Relaxed structures from a DFT study of N on O's site in amorphous InGaZnO4 (cooled at 270 K/ps)

They can include metastable forms and reference structures, such as a clean host or a free molecule. Learned potentials proposed many of the starting structures, and made any amorphous part.

A periodic cell (Ga24In24NO95Zn24, charge +1), relaxed in r2SCAN:
168
Lattice="13.0612 0 0 0 13.0612 0 0 0 13.0612" pbc="T T T"
In 2.185 12.199 0.029
O 2.12 4.235 0.186
O 10.645 0.015 0.339
Ga 1.265 2.533 0.258
O 9.545 6.034 0.257
Ga 6.481 3.986 0.493
O 10.735 10.121 0.459
O 12.563 1.844 0.562
In 7.613 7.033 0.553
Ga 11.742 11.611 0.576
O 3.572 10.862 0.683
O 8.52 8.913 0.843
In 11.455 6.116 1.087
O 5.799 8.439 1.188
O 7.733 12.145 1.222
In 6.935 10.228 1.646
O 7.857 3.843 1.74
O 5.123 4.08 1.723
O 11.863 7.993 1.728
In 5.689 0.049 1.946
Ga 11.495 1.01 1.899
O 1.69 2.672 2.14
O 2.145 12.651 2.072
In 3.137 4.393 2.194
O 11.377 4.413 2.192
In 10.062 9.156 2.241
O 12.103 12.274 2.312
Zn 9.601 3.606 2.511
O 3.418 8.403 2.51
Zn 8.602 0.013 2.628
O 9.809 1.571 2.565
O 6.923 6.617 2.587
O 4.333 1.452 2.665
O 1.144 10.122 2.724
O 5.387 11.195 2.694
Ga 2.563 1.217 2.814
O 1.407 5.398 2.808
Ga 5.146 7.572 2.762
In 3.374 10.511 2.757
Zn 6.624 4.746 2.984
Ga 12.932 8.856 2.956
In 0.06 3.79 3.141
O 8.244 10.012 3.327
O 6.946 0.717 3.505
O 12.298 1.801 3.482
O 4.197 6.103 3.463
In 0.782 11.998 3.531
O 9.567 7.714 3.789
O 11.467 9.737 3.809
In 2.278 7.063 3.873
Zn 7.714 7.968 3.857
Zn 4.902 2.541 4.182
O 0.344 7.663 4.222
O 5.882 8.514 4.196
O 1.692 0.827 4.406
O 3.295 3.644 4.405
O 9.408 12.508 4.368
Zn 11.049 11.534 4.521
O 9.641 3.637 4.639
O 6.19 4.034 4.719
O 2.889 11.385 4.665
In 9.762 1.494 4.756
Ga 10.415 8.632 5.125
Ga 13.012 1.47 5.237
In 8.099 10.881 5.226
O 12.637 12.49 5.196
Ga 6.568 0.613 5.304
O 0.045 3.554 5.275
In 4.58 5.29 5.413
O 4.829 1.159 5.59
Zn 7.93 3.756 5.618
O 2.576 8.516 5.675
O 2.48 5.893 5.794
O 7.955 1.724 5.95
Zn 11.184 3.815 5.925
O 9.998 10.286 5.887
In 3.016 0.195 5.993
Zn 12.94 8.03 6.01
Ga 5.686 8.621 6.007
In 2.011 3.799 6.104
Ga 3.004 10.209 6.125
O 11.296 1.7 6.199
O 11.133 7.404 6.189
O 6.81 12.103 6.221
O 7.479 9.049 6.362
O 5.248 6.935 6.6
O 1.498 1.627 6.748
O 4.754 10.07 6.684
Zn 0.026 11.665 6.88
Ga 2.432 7.242 7.045
O 12.455 9.81 7.121
O 1.964 11.483 7.099
O 4.105 4.149 7.188
O 7.721 4.525 7.368
O 10.694 4.667 7.582
O 0.669 7.299 7.603
Zn 10.665 10.708 7.725
Zn 5.644 11.493 7.681
Zn 7.918 1.458 7.933
Zn 5.954 4.082 7.904
Zn 10.823 6.666 7.881
O 4.052 12.861 7.977
Ga 8.101 8.715 8.091
O 1.367 4.077 8.158
O 11.827 12.283 8.222
In 10.928 1.169 8.307
O 9.105 0.009 8.367
O 6.206 2.197 8.355
O 9.059 7.21 8.455
Ga 1.192 2.094 8.556
Ga 9.098 4.379 8.571
Zn 5.215 7.155 8.557
N 3.284 7.85 8.65
O 2.693 9.274 8.605
Zn 12.457 4.438 8.743
In 0.507 9.073 8.68
O 9.116 10.124 8.674
Ga 4.7 1.348 8.778
O 12.464 2.508 8.757
O 9.318 2.564 8.947
In 3.228 4.485 9.122
O 6.514 8.489 9.101
In 2.49 11.765 9.123
O 3.152 2.374 9.302
O 5.237 5.298 9.431
O 11.744 6.042 9.548
O 6.267 11.552 9.493
O 1.35 0.492 9.572
In 8.326 11.751 9.748
O 0.684 10.848 9.956
Zn 12.692 12.598 10.012
O 8.558 5.067 10.284
Zn 9.007 7.045 10.361
O 4.953 0.896 10.564
O 2.157 5.533 10.631
O 0.233 8.339 10.633
O 11.366 0.792 10.677
Zn 9.355 1.766 10.748
In 2.81 7.489 10.677
Zn 6.561 4.945 10.81
Zn 2.869 1.169 10.885
Ga 6.294 8.718 10.924
Ga 11.991 7.081 11.012
O 3.131 11.909 11.092
O 7.986 0.517 11.268
O 10.47 8.038 11.319
In 5.205 11.891 11.314
O 4.748 7.77 11.422
O 8.976 10.949 11.539
O 0.374 3.149 11.567
O 7.874 8.055 11.582
Ga 0.817 9.863 11.577
Ga 6.364 1.36 11.719
Ga 11.87 2.128 11.888
O 10.245 2.988 11.934
O 6.581 3.122 11.919
Ga 1.021 4.866 11.929
Zn 9.423 4.646 12.057
O 2.287 8.897 12.103
O 5.893 10.13 12.076
Ga 9.455 9.327 12.237
O 12.677 6.01 12.384
O 6.608 5.575 12.62
O 2.28 1.156 12.658
O 0.291 11.252 12.687
Zn 8.916 12.472 12.756
O 5.568 0.226 12.941
In 4.194 9.055 13.049

A periodic cell (Ga24In24NO95Zn24, charge +1), relaxed in HSE06:
168
Lattice="13.0612 0 0 0 13.0612 0 0 0 13.0612" pbc="T T T"
In 2.173 12.211 0.023
O 2.102 4.248 0.2
Ga 1.258 2.542 0.259
O 9.541 6.021 0.271
O 10.647 13.057 0.347
Ga 6.478 3.989 0.509
O 10.725 10.114 0.475
O 12.557 1.852 0.563
In 7.615 7.035 0.553
Ga 11.744 11.596 0.58
O 3.483 10.817 0.682
O 8.507 8.91 0.861
In 11.448 6.115 1.076
O 5.765 8.481 1.198
O 7.731 12.12 1.24
O 5.101 4.097 1.712
O 11.857 7.975 1.748
In 6.934 10.223 1.71
O 7.841 3.845 1.763
In 5.679 0.047 1.94
Ga 11.499 1.005 1.895
O 1.696 2.679 2.138
O 2.135 12.665 2.058
In 3.13 4.4 2.198
O 11.388 4.431 2.198
In 10.06 9.134 2.241
O 12.111 12.276 2.305
Zn 9.602 3.608 2.521
Zn 8.599 0.014 2.633
O 9.822 1.566 2.577
O 6.904 6.636 2.565
O 3.397 8.402 2.579
O 4.332 1.451 2.658
O 1.124 10.132 2.739
O 5.346 11.201 2.652
Ga 2.563 1.221 2.804
O 1.416 5.39 2.833
Ga 5.128 7.592 2.768
In 3.347 10.497 2.752
Zn 6.589 4.767 2.98
Ga 12.927 8.854 2.965
In 0.062 3.792 3.137
O 8.251 10.008 3.352
O 6.935 0.697 3.493
O 12.32 1.803 3.467
O 4.201 6.107 3.473
In 0.783 12.012 3.516
O 9.565 7.711 3.793
O 11.452 9.73 3.8
In 2.276 7.055 3.893
Zn 7.713 7.95 3.852
Zn 4.886 2.539 4.191
O 0.357 7.678 4.232
O 5.891 8.521 4.194
O 1.7 0.82 4.397
O 3.291 3.651 4.416
O 9.414 12.51 4.375
Zn 11.057 11.532 4.516
O 9.637 3.623 4.645
O 6.178 4.046 4.719
O 2.896 11.383 4.659
In 9.757 1.49 4.759
Ga 10.418 8.632 5.118
Ga 13.018 1.471 5.219
In 8.126 10.876 5.242
O 12.652 12.483 5.186
Ga 6.569 0.598 5.289
O 0.051 3.55 5.265
In 4.574 5.294 5.413
O 4.828 1.131 5.571
Zn 7.917 3.748 5.616
O 2.567 8.522 5.697
O 2.483 5.899 5.804
O 7.951 1.71 5.937
Zn 11.182 3.809 5.922
O 10.014 10.283 5.889
In 3.015 0.191 5.981
Zn 12.948 8.029 6.028
Ga 5.694 8.627 6.001
In 2.007 3.809 6.097
Ga 3.014 10.213 6.114
O 11.297 1.691 6.181
O 11.138 7.425 6.195
O 6.822 12.093 6.202
O 7.483 9.055 6.368
O 5.255 6.941 6.583
O 1.511 1.628 6.73
O 4.758 10.069 6.676
Zn 0.039 11.662 6.877
Ga 2.437 7.247 7.054
O 1.985 11.485 7.1
O 4.104 4.168 7.186
O 12.476 9.813 7.155
O 7.724 4.512 7.371
O 10.692 4.667 7.582
O 0.683 7.306 7.618
Zn 10.687 10.69 7.734
Zn 5.647 11.501 7.665
Zn 7.928 1.464 7.927
Zn 5.952 4.074 7.909
Zn 10.809 6.663 7.877
O 4.053 12.869 7.979
O 1.379 4.067 8.148
Ga 8.102 8.722 8.093
O 11.833 12.295 8.215
In 10.936 1.171 8.292
O 6.203 2.186 8.336
O 9.117 0.025 8.406
Ga 1.196 2.096 8.53
Zn 5.217 7.147 8.537
O 9.059 7.227 8.464
Ga 9.098 4.372 8.571
O 2.716 9.239 8.623
O 12.469 2.504 8.728
Zn 12.453 4.436 8.744
N 3.282 7.847 8.661
In 0.543 9.073 8.692
O 9.114 10.135 8.666
Ga 4.706 1.347 8.784
O 9.333 2.564 8.938
In 3.23 4.468 9.116
O 6.517 8.48 9.098
In 2.488 11.798 9.118
O 3.163 2.374 9.299
O 5.225 5.286 9.438
O 6.289 11.595 9.473
O 1.354 0.509 9.557
O 11.746 6.045 9.552
In 8.336 11.748 9.751
O 0.722 10.86 9.95
Zn 12.701 12.611 9.997
O 8.551 5.065 10.278
Zn 8.997 7.045 10.367
O 4.969 0.916 10.571
O 2.172 5.515 10.634
O 0.165 8.389 10.631
O 11.383 0.81 10.679
Zn 9.385 1.743 10.735
In 2.871 7.442 10.678
Zn 6.548 4.93 10.824
Zn 2.875 1.174 10.886
Ga 6.289 8.698 10.915
Ga 11.98 7.093 11.009
O 3.141 11.949 11.081
O 7.996 0.522 11.286
O 10.449 8.017 11.349
In 5.21 11.914 11.273
O 4.773 7.727 11.45
O 8.973 10.939 11.535
O 0.361 3.171 11.583
O 7.863 8.06 11.594
Ga 0.834 9.862 11.565
Ga 6.379 1.356 11.736
Ga 11.867 2.143 11.895
O 10.24 2.988 11.932
O 6.562 3.116 11.947
Ga 1.019 4.88 11.936
O 2.304 8.871 12.045
O 5.833 10.131 11.997
Zn 9.404 4.64 12.055
Ga 9.447 9.323 12.25
O 12.678 6.028 12.383
O 6.637 5.567 12.629
O 2.256 1.16 12.651
O 0.295 11.238 12.684
Zn 8.909 12.454 12.768
O 5.582 0.205 12.937
In 4.203 9.082 13.005

A periodic cell (Ga24In24NO95Zn24, net moment 1 μB), relaxed in r2SCAN:
168
Lattice="13.0612 0 0 0 13.0612 0 0 0 13.0612" pbc="T T T"
In 2.19 12.226 0.044
Ga 1.291 2.594 0.241
O 2.182 4.282 0.191
O 9.538 6.024 0.341
O 10.672 13.052 0.371
O 10.717 10.104 0.52
O 12.581 1.877 0.567
Ga 6.534 3.947 0.554
In 7.589 7.023 0.559
Ga 11.752 11.58 0.649
O 3.544 10.822 0.667
O 8.505 8.89 0.862
In 11.474 6.123 1.109
O 5.743 8.409 1.171
O 7.751 12.132 1.227
In 6.911 10.213 1.587
O 5.152 4.081 1.747
O 7.878 3.841 1.827
O 11.846 7.983 1.815
Ga 11.517 1.021 1.896
In 5.695 0.031 1.967
O 1.706 2.69 2.13
O 2.173 12.666 2.085
In 3.158 4.413 2.197
O 11.402 4.422 2.217
In 10.03 9.134 2.295
O 12.097 12.281 2.374
Zn 9.636 3.621 2.538
O 3.393 8.384 2.549
Zn 8.617 0.01 2.628
O 4.354 1.459 2.645
O 9.826 1.572 2.567
O 6.927 6.654 2.613
In 3.366 10.492 2.735
O 5.383 11.167 2.67
Ga 2.583 1.242 2.82
O 1.403 5.421 2.791
Ga 5.132 7.583 2.783
O 1.134 10.13 2.759
Zn 6.628 4.789 3.017
Ga 12.926 8.866 3.016
In 0.088 3.793 3.15
O 8.199 10.011 3.321
O 6.957 0.684 3.519
O 12.314 1.808 3.489
O 4.218 6.088 3.474
In 0.812 12.018 3.55
In 2.277 7.047 3.893
O 9.54 7.739 3.883
Zn 7.682 8.003 3.914
O 11.454 9.74 3.854
Zn 4.916 2.541 4.174
O 5.835 8.509 4.249
O 0.378 7.718 4.308
O 1.717 0.836 4.414
O 3.294 3.623 4.36
O 9.419 12.507 4.368
Zn 11.072 11.554 4.514
O 2.92 11.383 4.64
O 9.68 3.638 4.653
O 6.213 4.021 4.731
In 9.8 1.492 4.751
Ga 13.039 1.481 5.246
Ga 10.431 8.652 5.196
In 8.095 10.891 5.221
O 12.653 12.512 5.206
Ga 6.575 0.613 5.321
O 0.074 3.554 5.281
In 4.588 5.268 5.426
O 4.827 1.135 5.56
Zn 7.963 3.743 5.613
O 2.47 5.876 5.747
O 2.7 8.493 5.726
O 7.992 1.704 5.939
Zn 11.221 3.817 5.94
O 9.986 10.315 5.92
In 3.02 0.196 6.037
In 2.057 3.781 6.11
Zn 12.976 8.09 6.101
Ga 5.664 8.629 6.07
Ga 3.02 10.229 6.098
O 11.318 1.71 6.207
O 11.178 7.423 6.243
O 6.815 12.104 6.25
O 7.473 9.063 6.365
O 5.371 6.891 6.625
O 1.516 1.637 6.756
O 4.736 10.069 6.761
Zn 0.041 11.697 6.895
O 4.148 4.043 7.117
Ga 2.483 7.202 7.057
O 12.436 9.857 7.145
O 1.975 11.493 7.068
O 7.754 4.473 7.373
O 10.723 4.649 7.603
O 0.77 7.421 7.688
Zn 10.62 10.827 7.746
Zn 5.628 11.525 7.718
Zn 5.987 3.886 7.846
Zn 7.97 1.352 7.913
Zn 10.826 6.652 7.915
O 4.038 12.841 8.021
Ga 8.108 8.711 8.085
O 1.391 4.086 8.153
O 11.854 12.334 8.23
In 10.965 1.201 8.317
O 6.231 2.019 8.266
O 9.171 12.992 8.368
N 3.503 6.74 8.534
O 9.052 7.197 8.454
Ga 1.25 2.127 8.574
Ga 9.129 4.331 8.577
Zn 5.513 6.781 8.583
O 9.116 10.106 8.703
Ga 4.674 1.344 8.809
O 12.506 2.522 8.788
Zn 12.52 4.455 8.769
In 0.458 9.203 8.759
O 9.321 2.512 8.962
O 2.54 9.485 9.044
In 3.259 4.643 9.089
O 6.512 8.385 9.067
In 2.452 11.646 9.175
O 3.188 2.443 9.329
O 5.481 5.002 9.447
O 1.39 0.501 9.549
O 6.271 11.462 9.535
O 11.776 6.049 9.559
In 8.327 11.732 9.784
O 0.537 10.972 10.106
Zn 12.694 12.685 10.06
O 8.658 5.039 10.296
In 2.878 7.774 10.338
Zn 8.979 7.032 10.363
O 5.004 0.897 10.583
O 11.379 0.869 10.709
O 2.16 5.749 10.651
O 0.055 8.46 10.671
Zn 9.402 1.753 10.793
Zn 2.865 1.157 10.873
Zn 6.701 4.773 10.863
Ga 6.294 8.745 10.887
Ga 11.985 7.082 11.036
O 3.125 11.999 11.133
O 8.034 0.472 11.267
O 4.734 7.834 11.311
In 5.184 11.875 11.337
O 10.418 7.957 11.389
O 0.403 3.261 11.606
O 7.844 8.048 11.584
Ga 0.778 9.881 11.64
O 9.007 10.918 11.561
Ga 6.411 1.305 11.746
Ga 11.913 2.22 11.895
Ga 1.114 5.001 11.943
O 6.734 3.038 12.015
O 10.257 3.009 11.973
Zn 9.468 4.678 12.102
O 2.253 8.87 12.053
O 5.912 10.128 12.109
Ga 9.459 9.295 12.269
O 12.68 6.038 12.42
O 6.664 5.513 12.637
O 2.275 1.19 12.657
O 0.315 11.218 12.84
Zn 8.956 12.438 12.778
O 5.585 0.195 12.963
In 4.142 9.01 12.996

A periodic cell (Ga24In24NO95Zn24, net moment 1 μB), relaxed in HSE06:
168
Lattice="13.0612 0 0 0 13.0612 0 0 0 13.0612" pbc="T T T"
In 2.184 12.23 0.04
Ga 1.288 2.601 0.238
O 2.174 4.29 0.196
O 9.547 6.02 0.343
O 10.671 13.037 0.381
O 10.711 10.099 0.535
O 12.577 1.885 0.568
Ga 6.532 3.954 0.565
In 7.601 7.023 0.562
O 3.486 10.798 0.679
Ga 11.754 11.571 0.653
O 8.496 8.89 0.878
In 11.479 6.122 1.096
O 5.718 8.453 1.186
O 7.751 12.104 1.248
O 5.135 4.095 1.733
In 6.916 10.207 1.664
O 7.869 3.852 1.841
O 11.845 7.967 1.828
Ga 11.52 1.017 1.893
In 5.681 0.026 1.961
O 1.712 2.699 2.125
O 2.156 12.682 2.072
In 3.153 4.418 2.197
O 11.413 4.441 2.224
In 10.034 9.111 2.292
O 12.101 12.281 2.372
Zn 8.611 0.016 2.635
O 4.35 1.455 2.639
O 9.838 1.569 2.583
Zn 9.637 3.624 2.55
O 6.911 6.668 2.591
O 3.38 8.387 2.613
In 3.347 10.48 2.737
O 5.353 11.174 2.651
Ga 2.579 1.246 2.812
O 1.413 5.414 2.805
Ga 5.119 7.599 2.791
O 1.117 10.14 2.766
Zn 6.595 4.802 3.011
Ga 12.923 8.865 3.019
In 0.092 3.796 3.143
O 8.21 9.999 3.352
O 6.942 0.673 3.505
O 12.338 1.812 3.47
O 4.223 6.091 3.481
In 0.814 12.028 3.537
O 11.441 9.732 3.842
In 2.273 7.037 3.904
O 9.542 7.73 3.879
Zn 7.684 7.979 3.912
Zn 4.898 2.537 4.184
O 0.39 7.734 4.313
O 5.847 8.498 4.259
O 1.725 0.83 4.408
O 3.289 3.629 4.364
O 9.42 12.508 4.377
Zn 11.076 11.555 4.496
O 2.919 11.378 4.636
O 9.674 3.625 4.66
O 6.201 4.035 4.731
In 9.789 1.488 4.757
Ga 13.043 1.482 5.225
Ga 10.429 8.649 5.183
In 8.117 10.882 5.24
O 12.664 12.506 5.193
Ga 6.573 0.597 5.305
O 0.08 3.55 5.268
In 4.58 5.274 5.427
O 4.825 1.109 5.546
Zn 7.948 3.738 5.611
O 2.467 5.878 5.749
O 2.684 8.501 5.748
O 7.983 1.693 5.928
Zn 11.22 3.811 5.936
O 9.998 10.307 5.918
In 3.018 0.193 6.031
In 2.055 3.785 6.102
Zn 12.976 8.091 6.111
Ga 5.668 8.626 6.075
Ga 3.025 10.233 6.094
O 11.318 1.704 6.189
O 11.176 7.442 6.246
O 6.825 12.095 6.228
O 7.473 9.062 6.379
O 5.334 6.899 6.634
O 1.531 1.642 6.738
O 4.739 10.07 6.752
Zn 0.049 11.701 6.891
O 4.146 4.053 7.108
Ga 2.474 7.202 7.056
O 1.988 11.496 7.068
O 12.453 9.863 7.176
O 7.753 4.462 7.378
O 10.722 4.651 7.603
O 0.772 7.428 7.697
Zn 5.63 11.534 7.701
Zn 5.983 3.868 7.85
Zn 10.647 10.798 7.752
Zn 7.976 1.361 7.91
Zn 10.815 6.65 7.91
O 4.035 12.843 8.024
O 1.403 4.079 8.142
Ga 8.109 8.719 8.095
O 11.855 12.346 8.219
In 10.973 1.203 8.303
O 6.223 2.002 8.254
O 9.178 13.015 8.406
N 3.484 6.729 8.537
O 9.054 7.213 8.466
Ga 1.259 2.124 8.551
Ga 9.13 4.328 8.577
Zn 5.545 6.754 8.579
O 9.114 10.12 8.696
Ga 4.676 1.336 8.817
O 12.515 2.516 8.76
Zn 12.522 4.454 8.768
In 0.486 9.201 8.768
O 9.338 2.515 8.953
In 3.266 4.63 9.077
O 6.516 8.377 9.075
O 2.551 9.488 9.069
In 2.455 11.646 9.175
O 3.196 2.444 9.323
O 5.475 4.986 9.449
O 1.403 0.506 9.53
O 6.294 11.521 9.513
O 11.779 6.054 9.563
In 8.339 11.733 9.787
Zn 12.707 12.697 10.039
O 0.556 10.981 10.102
O 8.651 5.038 10.291
In 2.902 7.768 10.345
Zn 8.98 7.033 10.372
O 5.011 0.913 10.593
O 2.169 5.745 10.637
O 11.399 0.885 10.711
O 0.026 8.491 10.67
Zn 9.43 1.734 10.781
Zn 2.862 1.158 10.869
Zn 6.689 4.756 10.873
Ga 6.286 8.714 10.888
Ga 11.984 7.094 11.033
O 3.134 12.011 11.128
O 8.043 0.479 11.287
O 4.736 7.797 11.33
In 5.19 11.895 11.297
O 10.414 7.953 11.407
O 0.394 3.28 11.619
O 7.839 8.05 11.598
Ga 0.79 9.886 11.631
O 9.005 10.91 11.559
Ga 6.421 1.301 11.761
Ga 11.913 2.232 11.902
Ga 1.124 5.013 11.941
O 6.707 3.034 12.037
O 10.257 3.009 11.969
O 2.261 8.867 12.034
O 5.852 10.125 12.031
Zn 9.455 4.672 12.099
Ga 9.455 9.295 12.28
O 12.691 6.057 12.418
O 2.251 1.187 12.647
O 6.694 5.51 12.644
O 0.316 11.216 12.834
Zn 8.947 12.421 12.791
O 5.604 0.171 12.959
In 4.154 9.042 12.964

A periodic cell (Ga24In24NO95Zn24, charge -1), relaxed in r2SCAN:
168
Lattice="13.0612 0 0 0 13.0612 0 0 0 13.0612" pbc="T T T"
In 2.199 12.225 0.044
O 2.155 4.266 0.237
Ga 1.278 2.577 0.268
O 9.514 6.013 0.368
O 10.664 13.038 0.386
O 10.714 10.106 0.514
O 12.571 1.852 0.593
Ga 6.539 3.944 0.557
In 7.571 7.037 0.553
O 3.522 10.794 0.667
Ga 11.759 11.576 0.654
O 8.494 8.9 0.863
In 11.452 6.12 1.119
O 5.728 8.428 1.166
O 7.746 12.13 1.226
In 6.906 10.214 1.626
O 5.144 4.099 1.731
O 7.867 3.833 1.844
O 11.838 7.982 1.81
Ga 11.511 1.009 1.919
In 5.694 0.042 1.955
O 2.181 12.664 2.087
O 1.684 2.672 2.157
In 3.149 4.413 2.216
O 11.399 4.416 2.226
In 10.031 9.141 2.289
O 12.105 12.275 2.383
Zn 9.629 3.623 2.541
Zn 8.617 0.007 2.628
O 4.357 1.477 2.627
O 9.82 1.574 2.564
O 6.918 6.663 2.609
O 3.376 8.375 2.587
O 1.124 10.129 2.739
In 3.365 10.475 2.735
O 5.369 11.188 2.66
Ga 2.59 1.238 2.829
O 1.399 5.42 2.825
Ga 5.121 7.593 2.783
Zn 6.607 4.8 3.016
Ga 12.927 8.86 3.007
In 0.084 3.793 3.167
O 8.228 10.037 3.321
O 6.958 0.681 3.51
O 12.288 1.806 3.522
O 4.228 6.088 3.48
In 0.828 12.007 3.562
O 11.456 9.74 3.844
In 2.279 7.043 3.938
O 9.537 7.744 3.875
Zn 7.682 8.006 3.911
Zn 4.915 2.546 4.175
O 5.849 8.595 4.188
O 0.366 7.714 4.302
O 1.724 0.828 4.419
O 3.292 3.618 4.35
O 9.436 12.517 4.364
Zn 11.086 11.555 4.51
O 2.909 11.357 4.633
In 9.826 1.499 4.749
O 9.694 3.643 4.655
O 6.218 4.001 4.719
Ga 10.431 8.658 5.188
In 8.117 10.907 5.227
O 12.66 12.514 5.21
Ga 6.581 0.622 5.314
Ga 13.052 1.484 5.268
O 0.085 3.557 5.293
In 4.618 5.287 5.443
O 4.823 1.118 5.534
Zn 7.965 3.741 5.604
O 2.489 5.884 5.774
O 2.656 8.485 5.766
O 8.007 1.701 5.926
O 10.01 10.328 5.913
In 3.021 0.192 6.043
Zn 11.232 3.822 5.95
Ga 5.7 8.621 6.023
In 2.08 3.792 6.118
Zn 12.983 8.101 6.095
Ga 3.018 10.215 6.112
O 11.326 1.716 6.224
O 11.176 7.434 6.238
O 6.823 12.114 6.242
O 7.505 9.085 6.342
O 5.585 6.854 6.479
O 4.756 10.058 6.725
O 1.511 1.638 6.758
Zn 0.048 11.709 6.906
O 1.983 11.522 7.046
O 4.149 4.031 7.104
Ga 2.479 7.19 7.132
O 12.444 9.872 7.153
O 7.774 4.448 7.37
O 10.739 4.657 7.608
O 0.727 7.414 7.686
Zn 10.647 10.811 7.749
Zn 5.621 11.525 7.692
Zn 7.974 1.363 7.907
Zn 5.992 3.897 7.857
Zn 10.858 6.663 7.918
O 4.039 12.854 8.022
O 1.389 4.091 8.147
Ga 8.117 8.707 8.07
O 6.224 2.008 8.219
O 11.857 12.345 8.236
In 10.97 1.211 8.33
O 9.175 13.007 8.368
Zn 5.455 6.811 8.48
O 9.08 7.205 8.452
Ga 1.259 2.146 8.578
Ga 9.141 4.341 8.579
N 3.527 6.774 8.566
O 9.127 10.108 8.69
Ga 4.667 1.369 8.802
O 12.511 2.529 8.81
Zn 12.542 4.469 8.777
In 0.477 9.197 8.76
O 9.326 2.519 8.973
O 6.529 8.386 9.039
O 2.542 9.541 9.012
In 3.256 4.715 9.095
In 2.443 11.663 9.172
O 3.181 2.459 9.329
O 5.497 4.972 9.438
O 6.282 11.502 9.499
O 1.385 0.512 9.551
O 11.768 6.044 9.577
In 8.334 11.731 9.768
O 0.528 10.986 10.111
Zn 12.692 12.697 10.068
O 8.668 5.041 10.299
In 2.883 7.727 10.301
Zn 8.977 7.032 10.357
O 5.011 0.919 10.575
O 11.367 0.866 10.727
O 2.101 5.705 10.692
O 0.004 8.489 10.674
Zn 9.392 1.761 10.8
Zn 2.862 1.177 10.875
Zn 6.69 4.783 10.853
Ga 6.28 8.709 10.852
Ga 11.983 7.079 11.051
O 3.128 12.025 11.134
O 8.035 0.466 11.269
O 4.741 7.794 11.323
In 5.188 11.886 11.293
O 10.406 7.935 11.418
O 9.009 10.915 11.55
O 0.378 3.237 11.649
O 7.837 8.048 11.58
Ga 0.779 9.885 11.629
Ga 6.414 1.305 11.747
Ga 11.891 2.207 11.928
O 6.757 3.031 12.026
O 10.237 3.002 12.006
Ga 1.09 4.977 11.979
O 2.259 8.868 11.997
O 5.888 10.123 12.041
Zn 9.443 4.678 12.113
Ga 9.448 9.292 12.265
O 12.654 6.028 12.442
O 6.688 5.503 12.633
O 2.275 1.191 12.665
O 0.321 11.216 12.845
Zn 8.954 12.428 12.775
O 5.581 0.185 12.95
In 4.148 9.019 12.944
